Relaxed crystal structures

Mn2NCl (Pna21), relaxed in PBE:
{"group": "Pna2_1", "cell": {"a": 6.147, "b": 7.366, "c": 5.865}, "sites": [["N", "4a", 0.0845, 0.1239, 0], ["Cl", "4a", 0.4417, 0.1267, 0.4894], ["Mn", "4a", 0.0633, 0.0574, 0.3179], ["Mn", "4a", 0.3779, 0.1875, 0.9174]]}

Mn2NCl (R-3m), relaxed in PBE:
{"group": "R-3m", "cell": {"a": 3.287, "c": 17.454}, "sites": [["N", "3a", 0, 0, 0], ["Cl", "3b", 0, 0, 0.5], ["Mn", "6c", 0, 0, 0.2816]]}

Na2MnAsCl (P4/nmm), relaxed in PBE:
{"group": "P4/nmm", "origin": 2, "cell": {"a": 4.081, "c": 13.02}, "sites": [["Mn", "2a", 0.75, 0.25, 0], ["As", "2c", 0.25, 0.25, 0.1151], ["Na", "2c", 0.25, 0.25, 0.8121], ["Na", "2c", 0.25, 0.25, 0.3844], ["Cl", "2c", 0.25, 0.25, 0.6044]]}

NaMn4As3 (P4/mmm), relaxed in PBE:
{"group": "P4/mmm", "cell": {"a": 4.059, "c": 8.745}, "sites": [["Na", "1a", 0, 0, 0], ["Mn", "4i", 0, 0.5, 0.3335], ["As", "1b", 0, 0, 0.5], ["As", "2h", 0.5, 0.5, 0.1754]]}

Na3MnAsCl2 (P4/nmm), relaxed in PBE:
{"group": "P4/nmm", "origin": 2, "cell": {"a": 4.067, "c": 18.751}, "sites": [["Mn", "2a", 0.75, 0.25, 0], ["As", "2c", 0.25, 0.25, 0.0802], ["Na", "2c", 0.25, 0.25, 0.8692], ["Na", "2c", 0.25, 0.25, 0.2695], ["Na", "2c", 0.25, 0.25, 0.5743], ["Cl", "2c", 0.25, 0.25, 0.7247], ["Cl", "2c", 0.25, 0.25, 0.4236]]}
